Relaxed crystal structures

BiAlSe2F4 (Cmme), relaxed in r2SCAN+rVV10:
{"group": "Cmme", "cell": {"a": 5.523, "b": 13.138, "c": 7.311}, "sites": [["Bi", "4g", 0, 0.25, 0.2463], ["Al", "4a", 0.25, 0, 0], ["Se", "8k", 0.25, 0.1197, 0.5], ["F", "8j", 0.25, 0.1359, 0], ["F", "8m", 0, 0.0024, 0.1627]]}

BiAlSe2F4 (P-1), relaxed in r2SCAN+rVV10:
{"group": "P-1", "cell": {"a": 5.066, "b": 4.763, "c": 12.442, "alpha": 83.22, "beta": 94.9, "gamma": 90.81}, "sites": [["Al", "1a", 0, 0, 0], ["Al", "1e", 0.5, 0.5, 0], ["Bi", "2i", 0.527, 0.0284, 0.2513], ["Se", "2i", 0.8445, 0.3933, 0.3557], ["Se", "2i", 0.2997, 0.2669, 0.4022], ["F", "2i", 0.0943, 1.0024, 0.1411], ["F", "2i", 0.4456, 0.4412, 0.1407], ["F", "2i", 0.1941, 0.3154, -0.033], ["F", "2i", 0.6953, 0.186, 0.0152]]}

BiAlSe2F4 (C2/m), relaxed in r2SCAN+rVV10:
{"group": "C2/m", "cell": {"a": 42.041, "b": 3.749, "c": 7.09, "beta": 93.87}, "sites": [["Al", "4i", 0.0422, 0, 0.2649], ["Al", "4i", 0.0411, 0, 0.7676], ["F", "4i", 0.0839, 0, 0.2277], ["F", "4i", 0.082, 0, 0.8435], ["F", "4i", 0.0005, 0, 0.3031], ["F", "4i", 0.0322, 0, 0.0143], ["F", "4i", 0.0508, 0, 0.5202], ["F", "4i", 0.5424, 0, 0.2664], ["F", "4i", 0.5406, 0, 0.7679], ["F", "4i", 0.6049, 0, 0.6432], ["Bi", "4i", 0.6209, 0, 0.9727], ["Bi", "4i", 0.1272, 0, 0.4922], ["Se", "4i", 0.6637, 0, 0.3136], ["Se", "4i", 0.1629, 0, 0.85], ["Se", "4i", 0.735, 0, 1.0472], ["Se", "4i", 0.234, 0, 0.4509]]}

BiAlSe2F4 (P1), relaxed in r2SCAN+rVV10:
{"group": "P1", "cell": {"a": 7.475, "b": 7.076, "c": 22.009, "alpha": 92.03, "beta": 91.86, "gamma": 89.83}, "sites": [["Al", "1a", 0, 0.248, 0.0805], ["Al", "1a", 0.5001, 0.248, 0.0805], ["Al", "1a", -0.0153, 0.7344, 0.9193], ["Al", "1a", 0.4848, 0.7342, 0.9192], ["Al", "1a", 0.0001, 0.7507, 0.0782], ["Al", "1a", 0.5002, 0.7508, 0.0782], ["Al", "1a", -0.0153, 0.2315, 0.9214], ["Al", "1a", 0.4847, 0.2315, 0.9215], ["F", "1a", 0.0072, 0.2022, 0.16], ["F", "1a", 0.5078, 0.202, 0.16], ["F", "1a", -0.0231, 0.7809, 0.8398], ["F", "1a", 0.4777, 0.7803, 0.8397], ["F", "1a", 0.0077, 0.8197, 0.1561], ["F", "1a", 0.5076, 0.82, 0.1561], ["F", "1a", -0.023, 0.162, 0.8435], ["F", "1a", 0.4776, 0.1621, 0.8435], ["F", "1a", -0.0076, 0.2948, 0.0008], ["F", "1a", 0.4919, 0.2948, 0.0008], ["F", "1a", -0.0071, 0.6873, 0.9989], ["F", "1a", 0.4924, 0.6875, 0.9988], ["F", "1a", -0.0018, -0.0008, 0.0611], ["F", "1a", 0.4985, -0.0008, 0.0611], ["F", "1a", 0.9864, 0.9831, 0.9387], ["F", "1a", 0.4865, 0.9831, 0.9385], ["F", "1a", 1.002, 0.5017, 0.0969], ["F", "1a", 0.5018, 0.5017, 0.0969], ["F", "1a", -0.0169, 0.4806, 0.9027], ["F", "1a", 0.4829, 0.4804, 0.9027], ["F", "1a", 0.2502, 0.2491, 0.081], ["F", "1a", 0.75, 0.2495, 0.0808], ["F", "1a", 0.7347, 0.7328, 0.9189], ["F", "1a", 0.2347, 0.733, 0.9187], ["F", "1a", 0.2501, 0.7514, 0.0774], ["F", "1a", 0.75, 0.751, 0.0773], ["F", "1a", 0.7347, 0.2312, 0.9223], ["F", "1a", 0.2348, 0.2309, 0.9222], ["F", "1a", 0.263, 0.6164, 0.2006], ["F", "1a", 0.7638, 0.6165, 0.2007], ["F", "1a", 0.2217, 0.3638, 0.7991], ["F", "1a", 0.7218, 0.3667, 0.7991], ["Bi", "1a", 0.2646, 0.9414, 0.2293], ["Bi", "1a", 0.7656, 0.941, 0.231], ["Bi", "1a", 0.2212, 0.0421, 0.7691], ["Bi", "1a", 0.7196, 0.043, 0.7697], ["Bi", "1a", 0.018, 0.457, 0.2441], ["Bi", "1a", 0.5189, 0.4573, 0.2437], ["Bi", "1a", -0.0323, 0.5275, 0.7562], ["Bi", "1a", 0.4668, 0.5257, 0.7555], ["Se", "1a", 0.2765, 0.274, 0.313], ["Se", "1a", 0.7752, 0.2698, 0.3138], ["Se", "1a", 0.2091, 0.7087, 0.685], ["Se", "1a", 0.7096, 0.7083, 0.6863], ["Se", "1a", 0.0247, 0.8103, 0.311], ["Se", "1a", 0.5202, 0.8114, 0.3102], ["Se", "1a", -0.0371, 0.175, 0.69], ["Se", "1a", 0.4633, 0.172, 0.6887], ["Se", "1a", 0.8641, -0.0526, 0.5571], ["Se", "1a", 0.1763, 0.9657, 0.5378], ["Se", "1a", 0.2069, 0.1587, 0.456], ["Se", "1a", 0.2026, 0.4796, 0.4877], ["Se", "1a", 0.4552, 0.5222, 0.5547], ["Se", "1a", 0.7063, 0.402, 0.5094], ["Se", "1a", 0.7701, 0.6009, 0.4279], ["Se", "1a", 0.7135, 0.911, 0.4646]]}

BiAlSe2F4 (P1), relaxed in r2SCAN+rVV10:
{"group": "P1", "cell": {"a": 10.418, "b": 7.08, "c": 21.406, "alpha": 97.81, "beta": 92.83, "gamma": 69.73}, "sites": [["Al", "1a", 0.1845, 0.908, 0.0815], ["Al", "1a", 0.1863, 0.4118, 0.0836], ["Al", "1a", 0.8178, 0.0907, 0.0819], ["Al", "1a", 0.8161, 0.5962, 0.0838], ["Al", "1a", 0.1856, 0.8393, 0.9201], ["Al", "1a", 0.184, 0.3447, 0.9221], ["Al", "1a", 0.8153, 0.0244, 0.9202], ["Al", "1a", 0.8171, 0.528, 0.9222], ["Al", "1a", 0.5009, 0.7179, 0.0019], ["Al", "1a", 0.5009, 0.2178, 0.0019], ["F", "1a", 0.2084, 0.8755, 0.1615], ["F", "1a", 0.2213, 0.4784, 0.1638], ["F", "1a", 0.7963, 0.0795, 0.1618], ["F", "1a", 0.7813, 0.6973, 0.1642], ["F", "1a", 0.2205, 0.7375, 0.8398], ["F", "1a", 0.2058, 0.3548, 0.842], ["F", "1a", 0.7803, -0.0417, 0.8397], ["F", "1a", 0.7935, 0.561, 0.8422], ["F", "1a", 0.0013, 1.0152, 0.0932], ["F", "1a", 0.0014, 0.4987, 0.1011], ["F", "1a", 0.0003, 0.937, 0.9026], ["F", "1a", 0.0005, 0.4206, 0.9106], ["F", "1a", 0.1509, 0.9478, 0.0005], ["F", "1a", 0.1516, 0.3387, 0.0031], ["F", "1a", 0.8499, 0.0969, 0.0007], ["F", "1a", 0.8507, 0.4882, 0.0033], ["F", "1a", 0.3675, 0.7951, 0.0622], ["F", "1a", 0.3698, 0.3219, 0.0632], ["F", "1a", 0.6345, 0.1618, 0.0625], ["F", "1a", 0.6324, 0.6903, 0.0633], ["F", "1a", 0.3693, 0.7453, 0.9405], ["F", "1a", 0.3671, 0.2739, 0.9414], ["F", "1a", 0.6318, 0.1141, 0.9405], ["F", "1a", 0.634, 0.6408, 0.9415], ["F", "1a", 0.201, 0.1589, 0.0996], ["F", "1a", 0.1695, 0.6586, 0.0648], ["F", "1a", 0.8015, 0.3582, 0.0999], ["F", "1a", 0.8326, 0.826, 0.065], ["F", "1a", 0.2003, 0.0771, 0.9039], ["F", "1a", 0.1689, 0.6094, 0.9388], ["F", "1a", 0.8005, 0.2772, 0.904], ["F", "1a", 0.8322, 0.7774, 0.9388], ["F", "1a", 0.4851, 0.9759, 0.0019], ["F", "1a", 0.5166, 0.4598, 0.0019], ["F", "1a", 0.0008, 0.1937, 0.2085], ["F", "1a", 0.4167, -0.0131, 0.1957], ["F", "1a", 0.5908, 0.3992, 0.1975], ["F", "1a", -0.0001, 0.2405, 0.7958], ["F", "1a", 0.5866, 0.4526, 0.8064], ["F", "1a", 0.414, 0.0392, 0.8065], ["Bi", "1a", 0.0032, 0.8775, 0.2416], ["Bi", "1a", 0.2046, 0.2485, 0.2434], ["Bi", "1a", 0.7984, 0.4545, 0.2454], ["Bi", "1a", 0.404, 0.6758, 0.2361], ["Bi", "1a", 0.6006, 0.0759, 0.2374], ["Bi", "1a", -0.0003, 0.558, 0.7634], ["Bi", "1a", 0.7978, 0.1855, 0.7589], ["Bi", "1a", 0.2036, 0.9836, 0.7592], ["Bi", "1a", 0.5992, 0.7622, 0.7667], ["Bi", "1a", 0.401, 0.3632, 0.7669], ["Se", "1a", 0.0035, 0.5696, 0.3148], ["Se", "1a", 0.2009, 0.9541, 0.32], ["Se", "1a", 0.8069, 0.1516, 0.321], ["Se", "1a", 0.4052, 0.3735, 0.3132], ["Se", "1a", 0.5942, 0.7818, 0.3148], ["Se", "1a", 0.0013, 0.8618, 0.6888], ["Se", "1a", 0.8044, 0.4801, 0.6835], ["Se", "1a", 0.1962, 0.2852, 0.6838], ["Se", "1a", 0.5922, 0.0677, 0.6895], ["Se", "1a", 0.4076, 0.6596, 0.689], ["Se", "1a", 0.0394, 0.79, 0.4685], ["Se", "1a", 0.0795, 0.0241, 0.5484], ["Se", "1a", 0.1123, 0.259, 0.4894], ["Se", "1a", 0.3484, 0.1267, 0.4696], ["Se", "1a", 0.428, 0.3137, 0.5509], ["Se", "1a", 0.4005, 0.6111, 0.5065], ["Se", "1a", 0.5869, 0.487, 0.4376], ["Se", "1a", 0.7673, 0.4509, 0.5097], ["Se", "1a", 0.7348, 0.7921, 0.5461], ["Se", "1a", 0.8001, 0.9136, 0.4613]]}

BiAlSe2F4 (P1), relaxed in r2SCAN+rVV10:
{"group": "P1", "cell": {"a": 8.032, "b": 7.007, "c": 21.417, "alpha": 96.15, "beta": 81.61, "gamma": 89.72}, "sites": [["Al", "1a", 0.6, 0.25, 0.1097], ["Al", "1a", 0.5934, 0.7552, 0.1132], ["Al", "1a", 0.2399, 0.2174, 0.0362], ["Al", "1a", 0.2325, 0.7223, 0.0411], ["Al", "1a", 0.509, 0.1677, 0.893], ["Al", "1a", 0.5018, 0.6728, 0.8964], ["Al", "1a", 0.8697, 0.2005, 0.9653], ["Al", "1a", 0.8623, 0.7054, 0.9701], ["F", "1a", 0.4395, 0.2475, 0.1775], ["F", "1a", 0.4196, 0.8121, 0.1773], ["F", "1a", 0.6823, 0.1122, 0.8287], ["F", "1a", 0.6603, 0.6754, 0.8279], ["F", "1a", 0.7518, 0.2142, 0.1619], ["F", "1a", 0.7338, 0.8226, 0.1709], ["F", "1a", 0.3677, 0.0992, 0.8357], ["F", "1a", 0.3481, 0.7081, 0.8449], ["F", "1a", 0.1451, 0.1877, 0.1144], ["F", "1a", 0.1294, 0.7912, 0.1193], ["F", "1a", 0.9731, 0.1309, 0.8871], ["F", "1a", 0.9568, 0.7363, 0.8921], ["F", "1a", 0.4402, 0.2802, 0.0615], ["F", "1a", 0.436, 0.6828, 0.0652], ["F", "1a", 0.6664, 0.2397, 0.9411], ["F", "1a", 0.6626, 0.6426, 0.9442], ["F", "1a", 0.762, 0.2764, 0.0463], ["F", "1a", 0.7601, 0.689, 0.0506], ["F", "1a", 0.342, 0.2332, 0.9556], ["F", "1a", 0.3406, 0.6467, 0.9601], ["F", "1a", 1.0525, 0.1647, 0.0021], ["F", "1a", 0.0497, 0.7579, 1.0043], ["F", "1a", 0.5893, -0.0056, 0.0921], ["F", "1a", 0.6009, 0.5103, 0.1344], ["F", "1a", 0.5135, -0.0718, 0.914], ["F", "1a", 0.5011, 0.4125, 0.872], ["F", "1a", 0.2958, -0.0355, 0.0275], ["F", "1a", 0.184, 0.4712, 0.0473], ["F", "1a", 0.8062, -0.0416, 0.979], ["F", "1a", 0.9182, 0.4514, 0.9588], ["F", "1a", -0.0036, 0.4006, 0.2035], ["F", "1a", 0.1009, 0.5231, 0.8025], ["Bi", "1a", 0.9926, 0.073, 0.2035], ["Bi", "1a", 0.2417, 0.5495, 0.2389], ["Bi", "1a", 0.4943, 0.0447, 0.2611], ["Bi", "1a", 0.7351, 0.5464, 0.2525], ["Bi", "1a", 0.1093, 0.8526, 0.8035], ["Bi", "1a", 0.8598, 0.3748, 0.7664], ["Bi", "1a", 0.6053, 0.8808, 0.7446], ["Bi", "1a", 0.3638, 0.3765, 0.7546], ["Se", "1a", -0.0281, 0.77, 0.3011], ["Se", "1a", 0.1868, 0.2273, 0.3048], ["Se", "1a", 0.4376, 0.7257, 0.3303], ["Se", "1a", 0.7543, 0.233, 0.3184], ["Se", "1a", 1.1293, 0.149, 0.7052], ["Se", "1a", 0.9139, 0.7019, 0.702], ["Se", "1a", 0.6585, 0.2021, 0.6756], ["Se", "1a", 0.3478, 0.6872, 0.6878], ["Se", "1a", 0.9992, 0.9534, 0.4468], ["Se", "1a", 0.0848, 1.0502, 0.5441], ["Se", "1a", 0.0321, 0.3794, 0.5683], ["Se", "1a", 0.1862, 0.524, 0.4815], ["Se", "1a", 0.4295, 0.3516, 0.4474], ["Se", "1a", 0.6447, 0.448, 0.5125], ["Se", "1a", 0.6012, 0.7732, 0.5433], ["Se", "1a", 0.7019, 0.9584, 0.4609]]}

BiAlSe2F4 (P3), relaxed in r2SCAN+rVV10:
{"group": "P3", "cell": {"a": 6.972, "c": 21.609}, "sites": [["Al", "3d", 0.5137, 0.0008, 0.083], ["Al", "3d", 0.5115, 0.0025, 0.9199], ["F", "3d", 0.4866, 0.9439, 0.0034], ["F", "3d", 0.2013, 0.4231, 0.0969], ["F", "3d", 0.7803, 0.5784, 0.0746], ["F", "3d", 0.2032, 0.4219, 0.9119], ["F", "3d", 0.782, 0.578, 0.935], ["F", "3d", 0.5665, 0.0526, 0.1657], ["F", "3d", 0.561, 0.0618, 0.841], ["F", "1a", 0, 0, 0.2044], ["F", "1a", 0, 0, 0.7935], ["F", "1b", "1/3", "2/3", 0.7845], ["Bi", "3d", 0.3201, 0.0021, 0.2475], ["Bi", "3d", 0.3184, 0.9857, 0.7505], ["Se", "3d", 0.6599, 0.0072, 0.3219], ["Se", "3d", 0.6594, 0.0036, 0.6756], ["Se", "3d", 0.1067, 0.3411, 0.4649], ["Se", "3d", 0.8934, 0.6628, 0.5129]]}

BiAlSe2F4 (P21), relaxed in r2SCAN+rVV10:
{"group": "P2_1", "cell": {"a": 3.708, "b": 5.069, "c": 14.813, "beta": 94.37}, "sites": [["Al", "2a", 0.0252, 0, 0.0837], ["F", "2a", 0.0516, 0.1975, 0.1843], ["F", "2a", 0.0487, 0.7116, 0.1516], ["F", "2a", 0.006, 0.2981, 0.0166], ["F", "2a", 0.5254, 0.0046, 0.0836], ["Bi", "2a", 0.5259, 0.494, 0.2577], ["Se", "2a", 0.1077, 0.7472, 0.3752], ["Se", "2a", 0.2818, 0.2105, 0.3982]]}

BiAlSe2F4 (P21/c), relaxed in r2SCAN+rVV10:
{"group": "P2_1/c", "cell": {"a": 17.793, "b": 8.986, "c": 6.956, "beta": 98.26}, "sites": [["Bi", "4e", 0.1286, 0.113, 0.3484], ["Bi", "4e", 0.2973, -0.0016, 0.8284], ["Al", "4e", 0.3801, 0.589, 0.8576], ["Al", "4e", 0.476, 0.248, 0.3402], ["Se", "4e", 0.0308, 0.1533, 0.712], ["Se", "4e", 0.0816, 0.5589, 0.3885], ["Se", "4e", 0.1643, 0.6697, 0.197], ["Se", "4e", 0.2246, 0.2248, 0.0937], ["F", "4e", 0.3073, 0.5698, 0.6537], ["F", "4e", 0.3088, 0.5565, 0.0124], ["F", "4e", 0.3622, 0.7131, 0.3543], ["F", "4e", 0.4027, 0.1083, 0.3586], ["F", "4e", 0.4049, 0.1193, 0.7657], ["F", "4e", 0.4506, 0.6185, 0.696], ["F", "4e", 0.4522, 0.6153, 0.0673], ["F", "4e", 0.4756, 0.1897, 0.0896]]}
